Relaxed structures from a DFT study of N on C's site next to N on C's site in C (Fd-3m)

They can include metastable forms and reference structures, such as a clean host or a free molecule. Learned potentials proposed many of the starting structures, and made any amorphous part.

A periodic cell (C254N2, charge +1, net moment 1 μB), relaxed in HSE06:
256
Lattice="-7.0913 7.0913 7.0913 7.0913 -7.0913 7.0913 7.0913 7.0913 -7.0913" pbc="T T T"
C 6.215 6.224 -6.202
C 7.11 5.329 -5.322
C 6.213 4.439 -4.431
C 4.434 6.206 -4.434
C 3.547 3.547 -3.547
C 7.093 3.544 -3.544
C 5.322 5.32 -3.548
C 8.877 5.294 -3.521
C 3.547 7.093 -3.548
C 6.203 2.658 -2.658
C 4.433 4.433 -2.66
C 2.661 6.206 -2.661
C 6.213 6.203 -2.666
C 4.437 7.977 -2.665
C 2.66 9.754 -2.657
C 7.979 4.421 -2.648
C 3.538 1.775 -1.766
C 7.09 1.771 -1.772
C 5.317 3.545 -1.772
C 8.864 3.539 -1.767
C 3.547 5.319 -1.775
C 7.093 5.316 -1.772
C 1.774 7.093 -1.774
C 5.324 7.092 -1.778
C 3.548 8.865 -1.775
C 1.772 10.642 -1.767
C 2.64 0.883 -0.876
C 6.203 0.885 -0.885
C 4.428 2.657 -0.885
C 7.976 2.656 -0.883
C 11.514 2.664 -0.891
C 2.657 4.433 -0.889
C 6.203 4.43 -0.886
C 9.749 4.43 -0.882
C 0.887 6.207 -0.887
C 4.434 6.204 -0.89
C 7.977 6.203 -0.884
C 2.661 7.978 -0.888
C 0.888 9.752 -0.885
C 3.535 0.004 0.019
C 1.736 1.796 -0.023
C 5.316 1.771 0.001
C 8.862 1.771 0.001
C 12.394 1.781 -0.009
C 3.538 3.539 -0.002
C 7.09 3.544 0.001
C 10.632 3.547 0.001
C 1.773 5.321 -0.002
C 5.316 5.315 -0.001
C 8.863 5.318 0.002
C 0.001 7.093 0.001
C 3.547 7.091 -0.003
C 7.091 7.09 0
C 1.774 8.864 -0.001
C 0.001 10.639 0.001
N 0.752 1.02 0.752
C 2.682 -0.909 0.923
C 4.432 0.883 0.889
C 7.977 0.886 0.887
C 11.518 0.889 0.883
C 2.64 2.649 0.89
C 6.203 2.657 0.887
C 9.748 2.66 0.887
C 0.883 4.437 0.883
C 4.426 4.427 0.887
C 7.976 4.431 0.888
C -0.887 6.207 0.887
C 2.659 6.205 0.885
C 6.203 6.202 0.886
C 0.887 7.978 0.887
C 4.433 7.976 0.884
C 2.661 9.748 0.886
C -0.885 9.752 0.887
C 0.889 11.523 0.889
C -0.023 1.796 1.736
C 10.639 -1.771 1.771
C 5.323 -0.003 1.776
C 8.864 0.001 1.772
C 12.409 0.003 1.769
C 3.535 1.753 1.769
C 7.091 1.773 1.774
C 10.634 1.774 1.773
C 1.769 3.546 1.769
C 5.313 3.54 1.772
C 8.862 3.546 1.774
C -0.002 5.321 1.773
C 3.544 5.316 1.771
C 7.089 5.317 1.773
C -1.774 7.093 1.774
C 1.772 7.091 1.772
C 5.317 7.089 1.771
C 0 8.864 1.774
C 3.546 8.862 1.771
C -1.767 10.642 1.772
C 1.776 10.632 1.776
N 1.906 -0.134 1.906
C -0.876 0.883 2.64
C 0.89 2.649 2.64
C 9.752 -2.658 2.658
C 0.923 -0.909 2.682
C 4.447 -0.895 2.667
C 7.979 -0.885 2.657
C 2.682 0.85 2.682
C 6.207 0.886 2.661
C 9.75 0.888 2.659
C 4.425 2.651 2.661
C 7.977 2.661 2.661
C -0.889 4.433 2.657
C 2.658 4.43 2.658
C 6.202 4.43 2.66
C -2.661 6.206 2.66
C 0.885 6.205 2.659
C 4.43 6.203 2.658
C 7.976 6.205 2.659
C -0.888 7.978 2.661
C 2.657 7.976 2.657
C 6.204 7.976 2.657
C 0.886 9.748 2.66
C 4.434 9.746 2.657
C -2.657 9.754 2.66
C 2.667 11.508 2.667
C 5.327 -1.777 3.55
C 8.865 -1.769 3.542
C 0.019 0.004 3.535
C 7.093 0.001 3.546
C -1.766 1.775 3.537
C 1.769 1.753 3.535
C 5.319 1.771 3.548
C 8.864 1.775 3.547
C -3.547 3.547 3.547
C -0.002 3.539 3.537
C 3.543 3.542 3.543
C 7.09 3.548 3.548
C -1.775 5.319 3.547
C 1.771 5.316 3.544
C 5.317 5.317 3.545
C -3.548 7.093 3.547
C -0.003 7.091 3.547
C 3.542 7.09 3.542
C 7.09 7.091 3.543
C -1.775 8.865 3.548
C 1.771 8.862 3.546
C 5.316 8.863 3.541
C 3.55 10.628 3.55
C 3.57 -0.013 3.57
C 9.748 -4.43 4.431
C 4.434 -2.661 4.434
C 7.977 -2.653 4.425
C 2.667 -0.895 4.447
C 6.209 -0.885 4.434
C 0.889 0.883 4.432
C 4.443 0.885 4.443
C 7.979 0.888 4.433
C -0.885 2.657 4.428
C 2.661 2.651 4.425
C 6.205 2.661 4.433
C -2.66 4.433 4.433
C 0.887 4.427 4.426
C 4.431 4.43 4.431
C 7.978 4.438 4.437
C -4.434 6.206 4.434
C -0.89 6.204 4.434
C 2.658 6.203 4.43
C 6.202 6.207 4.431
C -2.665 7.977 4.437
C 0.884 7.976 4.433
C 4.425 7.978 4.425
C 2.658 9.746 4.434
C 5.316 -3.544 5.316
C 8.862 -3.535 5.307
C 3.55 -1.777 5.327
C 7.093 -1.768 5.316
C 1.776 -0.003 5.323
C 5.325 0 5.325
C 0.001 1.771 5.316
C 3.548 1.771 5.319
C 7.092 1.774 5.32
C -1.772 3.545 5.317
C 1.772 3.54 5.313
C 5.319 3.547 5.319
C -3.548 5.32 5.322
C -0.001 5.315 5.316
C 3.545 5.317 5.317
C 7.089 5.326 5.325
C -1.778 7.092 5.324
C 1.771 7.089 5.317
C 5.307 7.093 5.307
C 3.541 8.863 5.316
C 7.964 -4.407 6.18
C 6.2 -2.651 6.2
C 4.434 -0.885 6.209
C -0.885 0.885 6.203
C 2.661 0.886 6.207
C 6.208 0.888 6.208
C -2.658 2.658 6.203
C 0.888 2.657 6.203
C 4.433 2.661 6.205
C -4.431 4.439 6.212
C -0.886 4.43 6.203
C 2.66 4.43 6.202
C 6.207 4.436 6.207
C -6.202 6.224 6.215
C -2.666 6.203 6.212
C 0.886 6.202 6.203
C 4.431 6.207 6.202
C 2.657 7.976 6.204
C 6.18 7.991 6.18
C 7.068 -7.055 7.068
C 7.083 -3.53 7.083
C 5.316 -1.768 7.093
C 3.546 0.001 7.093
C -1.772 1.771 7.089
C 1.774 1.773 7.091
C 5.32 1.774 7.092
C -3.544 3.544 7.093
C 0.001 3.544 7.089
C 3.548 3.548 7.09
C -5.322 5.329 7.11
C -1.772 5.316 7.093
C 1.773 5.317 7.089
C 5.325 5.326 7.089
C 0 7.09 7.091
C 3.543 7.091 7.089
C 6.18 -4.407 7.964
C 4.425 -2.653 7.977
C 2.657 -0.885 7.979
C 0.887 0.886 7.977
C 4.433 0.888 7.979
C -0.883 2.656 7.976
C 2.661 2.661 7.977
C -2.648 4.421 7.979
C 0.888 4.431 7.976
C 4.437 4.438 7.978
C -0.884 6.203 7.977
C 2.659 6.205 7.976
C 5.307 -3.535 8.862
C 3.542 -1.769 8.865
C 1.772 0.001 8.864
C 0.001 1.771 8.862
C 3.547 1.775 8.864
C -1.767 3.539 8.864
C 1.774 3.546 8.862
C -3.521 5.294 8.877
C 0.002 5.318 8.863
C 4.431 -4.43 9.748
C 0.887 2.66 9.748
C -0.882 4.43 9.749
C 2.658 -2.658 9.752
C 2.659 0.888 9.75
C 1.771 -1.771 10.639
C 1.773 1.774 10.634
C 0.001 3.547 10.632
C 0.883 0.889 11.518
C -0.891 2.664 11.514
C 1.769 0.003 12.409
C -0.009 1.781 12.394

A periodic cell (C254N2), relaxed in HSE06:
256
Lattice="-7.0913 7.0913 7.0913 7.0913 -7.0913 7.0913 7.0913 7.0913 -7.0913" pbc="T T T"
C 6.223 6.232 -6.204
C 7.119 5.336 -5.319
C 6.218 4.443 -4.431
C 4.437 6.208 -4.435
C 3.548 3.548 -3.547
C 7.094 3.544 -3.541
C 5.325 5.321 -3.549
C 8.873 5.282 -3.51
C 3.549 7.093 -3.549
C 6.202 2.658 -2.657
C 4.435 4.433 -2.661
C 2.662 6.207 -2.662
C 6.218 6.204 -2.67
C 4.439 7.978 -2.667
C 2.66 9.755 -2.656
C 7.982 4.413 -2.641
C 3.533 1.773 -1.762
C 7.088 1.77 -1.77
C 5.315 3.544 -1.771
C 8.863 3.534 -1.762
C 3.548 5.319 -1.775
C 7.094 5.314 -1.771
C 1.775 7.093 -1.774
C 5.326 7.091 -1.781
C 3.55 8.865 -1.776
C 1.773 10.644 -1.765
C 2.631 0.885 -0.868
C 6.201 0.884 -0.884
C 4.425 2.656 -0.883
C 7.976 2.653 -0.88
C 11.512 2.664 -0.891
C 2.656 4.434 -0.891
C 6.202 4.43 -0.885
C 9.748 4.429 -0.88
C 0.888 6.208 -0.887
C 4.435 6.204 -0.891
C 7.978 6.203 -0.884
C 2.662 7.978 -0.889
C 0.888 9.754 -0.884
C 3.527 0.001 0.028
C 1.708 1.799 -0.026
C 5.313 1.77 0.003
C 8.861 1.77 0.003
C 12.391 1.784 -0.011
C 3.533 3.535 -0.001
C 7.088 3.543 0.002
C 10.63 3.548 0.002
C 1.772 5.32 -0.002
C 5.315 5.314 -0.001
C 8.862 5.318 0.003
C 0.003 7.094 0.003
C 3.548 7.09 -0.003
C 7.091 7.089 -0.001
C 1.775 8.865 0
C 0.003 10.642 0.003
N 0.697 1.076 0.697
C 4.428 0.881 0.891
C 7.977 0.885 0.888
C 11.519 0.891 0.882
C 2.631 2.641 0.887
C 6.201 2.656 0.888
C 9.747 2.66 0.888
C 0.882 4.436 0.882
C 4.424 4.424 0.886
C 7.975 4.431 0.889
C -0.887 6.208 0.888
C 2.659 6.204 0.884
C 6.202 6.202 0.886
C 0.887 7.978 0.888
C 4.433 7.975 0.884
C 2.661 9.748 0.887
C -0.884 9.754 0.888
C 0.891 11.527 0.891
C 2.685 -0.913 0.951
C -0.026 1.799 1.709
C 10.641 -1.77 1.771
C 5.322 -0.004 1.777
C 8.864 0.001 1.772
C 12.413 0.005 1.768
C 3.527 1.745 1.772
C 7.09 1.773 1.775
C 10.635 1.775 1.772
C 1.768 3.542 1.768
C 5.311 3.537 1.773
C 8.862 3.547 1.775
C -0.002 5.32 1.773
C 3.543 5.314 1.771
C 7.088 5.316 1.773
C -1.774 7.093 1.775
C 1.771 7.091 1.772
C 5.317 7.089 1.771
C 0 8.865 1.775
C 3.546 8.861 1.771
C -1.765 10.644 1.773
C 1.777 10.633 1.777
N 1.962 -0.19 1.962
C -0.869 0.885 2.631
C 0.887 2.641 2.631
C 9.753 -2.657 2.657
C 0.95 -0.913 2.685
C 4.451 -0.898 2.67
C 7.98 -0.884 2.656
C 2.685 0.822 2.685
C 6.207 0.886 2.661
C 9.751 0.889 2.659
C 4.421 2.646 2.66
C 7.977 2.661 2.662
C -0.891 4.434 2.656
C 2.656 4.427 2.656
C 6.2 4.429 2.66
C -2.662 6.207 2.662
C 0.884 6.204 2.659
C 4.429 6.202 2.657
C 7.975 6.205 2.66
C -0.889 7.978 2.662
C 2.656 7.975 2.656
C 6.204 7.976 2.656
C 0.886 9.748 2.661
C 4.435 9.744 2.657
C -2.656 9.755 2.66
C 2.67 11.504 2.67
C 8.866 -1.767 3.539
C 0.028 0.001 3.528
C 7.094 0.002 3.546
C 1.772 1.745 3.528
C -1.762 1.773 3.533
C 5.32 1.77 3.55
C 8.865 1.776 3.548
C -3.547 3.548 3.548
C -0.001 3.535 3.533
C 3.542 3.539 3.543
C -1.775 5.319 3.548
C 1.771 5.314 3.543
C 5.316 5.316 3.544
C -3.549 7.093 3.549
C -0.003 7.091 3.548
C 3.539 7.089 3.539
C 7.089 7.091 3.544
C 1.771 8.861 3.546
C 5.315 8.862 3.539
C 5.329 -1.778 3.55
C 3.581 -0.009 3.582
C 7.09 3.549 3.55
C -1.776 8.865 3.55
C 3.55 10.626 3.55
C 9.747 -4.428 4.43
C 4.434 -2.662 4.434
C 7.979 -2.648 4.421
C 6.211 -0.885 4.435
C 0.891 0.881 4.429
C 7.98 0.889 4.433
C 2.66 2.646 4.421
C -0.884 2.656 4.425
C 6.206 2.661 4.434
C -2.661 4.433 4.435
C 0.886 4.424 4.424
C 4.43 4.429 4.431
C 7.977 4.44 4.44
C -4.435 6.208 4.437
C -0.891 6.204 4.435
C 2.656 6.202 4.429
C 6.2 6.208 4.43
C -2.668 7.978 4.44
C 0.884 7.975 4.433
C 4.421 7.976 4.421
C 2.657 9.744 4.435
C 2.67 -0.898 4.451
C 4.45 0.882 4.451
C 5.316 -3.543 5.316
C 8.86 -3.527 5.3
C 3.55 -1.778 5.329
C 7.093 -1.767 5.315
C 1.777 -0.004 5.323
C 5.329 0.001 5.33
C 0.003 1.77 5.314
C 3.55 1.77 5.32
C 7.094 1.775 5.321
C -1.772 3.544 5.316
C 1.773 3.537 5.311
C 5.32 3.548 5.32
C -3.549 5.321 5.325
C -0.001 5.314 5.315
C 3.544 5.316 5.316
C 7.09 5.331 5.329
C -1.781 7.091 5.327
C 1.77 7.089 5.317
C 5.3 7.095 5.3
C 3.539 8.862 5.315
C 7.969 -4.396 6.169
C 6.2 -2.649 6.2
C 4.435 -0.885 6.211
C -0.884 0.884 6.201
C 2.661 0.886 6.207
C 6.211 0.888 6.211
C -2.657 2.658 6.203
C 0.888 2.656 6.201
C 4.434 2.661 6.206
C -4.431 4.443 6.218
C -0.886 4.43 6.203
C 2.66 4.429 6.2
C 6.208 4.439 6.208
C -6.204 6.232 6.223
C -2.67 6.204 6.218
C 0.886 6.202 6.202
C 4.43 6.208 6.201
C 2.656 7.976 6.204
C 6.169 7.986 6.169
C 7.065 -7.027 7.065
C 7.08 -3.527 7.08
C 5.315 -1.767 7.093
C 3.546 0.002 7.094
C -1.77 1.77 7.088
C 1.775 1.773 7.09
C 5.321 1.775 7.094
C -3.542 3.544 7.094
C 0.002 3.543 7.088
C 3.55 3.549 7.09
C -5.32 5.336 7.119
C -1.771 5.314 7.094
C 1.773 5.316 7.088
C 5.329 5.331 7.09
C -0.001 7.089 7.091
C 3.543 7.091 7.089
C 6.169 -4.396 7.969
C 4.421 -2.648 7.979
C 2.656 -0.884 7.98
C 0.887 0.885 7.977
C 4.433 0.889 7.98
C -0.88 2.653 7.976
C 2.662 2.661 7.977
C -2.641 4.413 7.982
C 0.888 4.431 7.975
C 4.44 4.44 7.977
C -0.885 6.203 7.978
C 2.66 6.205 7.975
C 5.3 -3.527 8.86
C 3.539 -1.767 8.866
C 1.771 0.001 8.865
C 0.003 1.77 8.862
C 3.548 1.776 8.865
C -1.762 3.534 8.863
C 1.775 3.547 8.862
C -3.51 5.282 8.873
C 0.003 5.318 8.862
C 4.43 -4.428 9.747
C 0.888 2.66 9.747
C -0.88 4.429 9.749
C 2.656 -2.657 9.753
C 2.659 0.889 9.751
C 1.771 -1.77 10.641
C 1.772 1.775 10.635
C 0.002 3.548 10.631
C 0.882 0.891 11.519
C -0.891 2.664 11.513
C 1.768 0.005 12.413
C -0.011 1.784 12.391

A periodic cell (C254N2, charge +1, net moment 1 μB), relaxed in DD-r2SCAN (17.3% exact exchange):
256
Lattice="-7.0913 7.0913 7.0913 7.0913 -7.0913 7.0913 7.0913 7.0913 -7.0913" pbc="T T T"
C 6.214 6.224 -6.201
C 7.11 5.329 -5.322
C 6.211 4.439 -4.43
C 4.433 6.206 -4.433
C 3.546 3.547 -3.546
C 7.092 3.544 -3.543
C 5.321 5.32 -3.547
C 8.876 5.294 -3.521
C 3.547 7.093 -3.547
C 6.202 2.658 -2.657
C 4.432 4.433 -2.659
C 2.66 6.206 -2.66
C 6.211 6.203 -2.665
C 4.436 7.977 -2.664
C 2.659 9.753 -2.657
C 7.978 4.421 -2.648
C 3.537 1.775 -1.766
C 7.089 1.771 -1.771
C 5.316 3.545 -1.772
C 8.863 3.539 -1.766
C 3.546 5.319 -1.774
C 7.092 5.316 -1.771
C 1.773 7.093 -1.773
C 5.323 7.092 -1.778
C 3.548 8.865 -1.775
C 1.771 10.642 -1.767
C 2.639 0.883 -0.876
C 6.202 0.885 -0.884
C 9.747 0.885 -0.886
C 4.427 2.657 -0.884
C 7.975 2.656 -0.883
C 11.514 2.663 -0.89
C 2.656 4.433 -0.888
C 6.202 4.43 -0.885
C 9.748 4.43 -0.882
C 0.886 6.207 -0.886
C 4.433 6.204 -0.889
C 7.977 6.203 -0.884
C 2.66 7.978 -0.888
C 0.887 9.752 -0.884
C 3.534 0.004 0.02
C 7.09 -0.001 0
C 10.634 0 -0.001
C 1.736 1.796 -0.023
C 5.316 1.771 0.002
C 8.861 1.771 0.002
C 12.393 1.781 -0.008
C 3.537 3.539 -0.001
C 7.089 3.544 0.002
C 10.631 3.547 0.002
C 1.772 5.321 -0.001
C 5.315 5.315 -0.001
C 8.862 5.318 0.003
C 0 7.093 0.002
C 3.546 7.091 -0.002
C 7.09 7.09 0
C 1.773 8.864 0
C 0 10.639 0.002
N 0.752 1.019 0.754
C 2.682 -0.91 0.923
C 6.206 -0.888 0.887
C 9.749 -0.887 0.885
C 4.431 0.883 0.89
C 7.976 0.886 0.887
C 11.517 0.889 0.884
C 2.639 2.649 0.89
C 6.202 2.657 0.888
C 9.747 2.66 0.888
C 0.882 4.437 0.884
C 4.425 4.427 0.887
C 7.975 4.431 0.888
C -0.888 6.207 0.888
C 2.658 6.205 0.885
C 6.202 6.202 0.887
C 0.886 7.978 0.887
C 4.432 7.976 0.885
C 2.66 9.748 0.887
C -0.886 9.752 0.888
C 0.889 11.523 0.89
C -0.025 1.796 1.737
C 7.093 -1.773 1.772
C 10.638 -1.771 1.772
C 5.322 -0.003 1.776
C 8.863 0.001 1.773
C 12.408 0.003 1.77
C 3.534 1.753 1.77
C 7.09 1.773 1.775
C 10.634 1.774 1.773
C 1.768 3.546 1.77
C 5.312 3.54 1.773
C 8.861 3.546 1.775
C -0.003 5.321 1.773
C 3.543 5.316 1.772
C 7.088 5.317 1.773
C -1.775 7.093 1.775
C 1.771 7.091 1.773
C 5.317 7.089 1.772
C -0.001 8.864 1.775
C 3.545 8.862 1.772
C -1.768 10.642 1.773
C 1.775 10.632 1.776
N 1.905 -0.133 1.906
C -0.877 0.883 2.64
C 0.889 2.649 2.64
C 9.751 -2.658 2.658
C 0.921 -0.91 2.683
C 4.446 -0.895 2.668
C 7.978 -0.885 2.658
C 2.682 0.85 2.683
C 6.206 0.886 2.661
C 9.749 0.888 2.66
C 4.424 2.651 2.662
C 7.976 2.661 2.662
C -0.89 4.433 2.658
C 2.657 4.43 2.658
C 6.201 4.43 2.661
C -2.662 6.206 2.661
C 0.884 6.205 2.66
C 4.43 6.203 2.658
C 7.975 6.204 2.66
C -0.889 7.978 2.662
C 2.657 7.976 2.658
C 6.203 7.976 2.657
C 0.885 9.748 2.661
C 4.433 9.746 2.658
C -2.658 9.753 2.661
C 2.666 11.508 2.668
C 8.865 -1.769 3.543
C 0.018 0.004 3.536
C 7.093 0.001 3.547
C -1.767 1.775 3.538
C 1.768 1.753 3.536
C 5.319 1.771 3.548
C 8.863 1.775 3.548
C -3.548 3.547 3.548
C -0.003 3.539 3.538
C 3.543 3.542 3.544
C 7.089 3.548 3.549
C -1.776 5.319 3.548
C 1.77 5.316 3.544
C 5.316 5.317 3.545
C -3.548 7.093 3.548
C -0.003 7.091 3.548
C 3.541 7.09 3.543
C 7.089 7.091 3.544
C -1.776 8.865 3.549
C 1.77 8.862 3.547
C 5.315 8.863 3.542
C 5.326 -1.777 3.55
C 3.569 -0.013 3.571
C 3.549 10.628 3.55
C 9.747 -4.43 4.431
C 4.433 -2.661 4.434
C 7.976 -2.653 4.426
C 2.666 -0.895 4.448
C 6.208 -0.885 4.434
C 0.889 0.883 4.433
C 4.442 0.885 4.444
C 7.978 0.888 4.433
C -0.886 2.657 4.429
C 2.66 2.651 4.426
C 6.205 2.661 4.434
C -2.661 4.433 4.434
C 0.886 4.427 4.427
C 4.43 4.43 4.432
C 7.977 4.437 4.438
C -4.435 6.206 4.434
C -0.891 6.204 4.435
C 2.657 6.203 4.431
C 6.201 6.207 4.431
C -2.666 7.977 4.437
C 0.883 7.976 4.433
C 4.424 7.978 4.426
C 2.657 9.746 4.434
C 5.315 -3.544 5.317
C 8.861 -3.535 5.308
C 3.549 -1.777 5.328
C 7.092 -1.768 5.317
C 1.775 -0.003 5.324
C 5.324 0 5.325
C 0 1.771 5.317
C 3.547 1.771 5.32
C 7.092 1.774 5.32
C -1.773 3.545 5.317
C 1.771 3.54 5.314
C 5.318 3.547 5.319
C -3.549 5.32 5.323
C -0.002 5.315 5.317
C 3.544 5.317 5.317
C 7.088 5.326 5.326
C -1.779 7.092 5.324
C 1.77 7.089 5.318
C 5.306 7.093 5.308
C 3.54 8.862 5.317
C 7.964 -4.407 6.181
C 6.199 -2.651 6.201
C 4.433 -0.885 6.21
C -0.886 0.885 6.203
C 2.66 0.886 6.207
C 6.207 0.888 6.209
C -2.659 2.658 6.204
C 0.887 2.657 6.203
C 4.432 2.661 6.206
C -4.431 4.439 6.213
C -0.887 4.43 6.204
C 2.659 4.43 6.202
C 6.206 4.436 6.207
C -6.202 6.224 6.216
C -2.667 6.203 6.213
C 0.885 6.202 6.203
C 4.43 6.207 6.203
C 6.179 7.99 6.181
C 7.066 -7.055 7.068
C 7.082 -3.531 7.083
C 5.315 -1.768 7.093
C 3.545 0.001 7.094
C -1.773 1.771 7.09
C 1.773 1.773 7.092
C 5.319 1.774 7.093
C -3.545 3.544 7.094
C 0 3.544 7.09
C 3.548 3.548 7.091
C -5.323 5.329 7.111
C -1.773 5.316 7.094
C 1.772 5.317 7.089
C 5.324 5.326 7.09
C 6.179 -4.407 7.965
C 4.424 -2.653 7.978
C 2.657 -0.885 7.98
C 0.886 0.886 7.978
C 4.432 0.888 7.98
C -0.884 2.656 7.977
C 2.66 2.661 7.978
C -2.649 4.421 7.98
C 0.887 4.431 7.976
C 4.436 4.437 7.979
C 5.306 -3.535 8.863
C 3.541 -1.769 8.866
C 1.771 0.001 8.865
C 0 1.771 8.863
C 3.546 1.775 8.865
C -1.767 3.539 8.865
C 1.774 3.546 8.863
C -3.522 5.294 8.877
C 4.43 -4.43 9.749
C 0.886 2.66 9.748
C -0.883 4.43 9.749
C 2.657 -2.658 9.752
C 2.658 0.888 9.751
C 1.77 -1.771 10.639
C 1.772 1.774 10.635
C 0 3.547 10.633
C 0.882 0.889 11.519
C -0.892 2.663 11.515
C 1.768 0.003 12.41
C -0.01 1.781 12.395
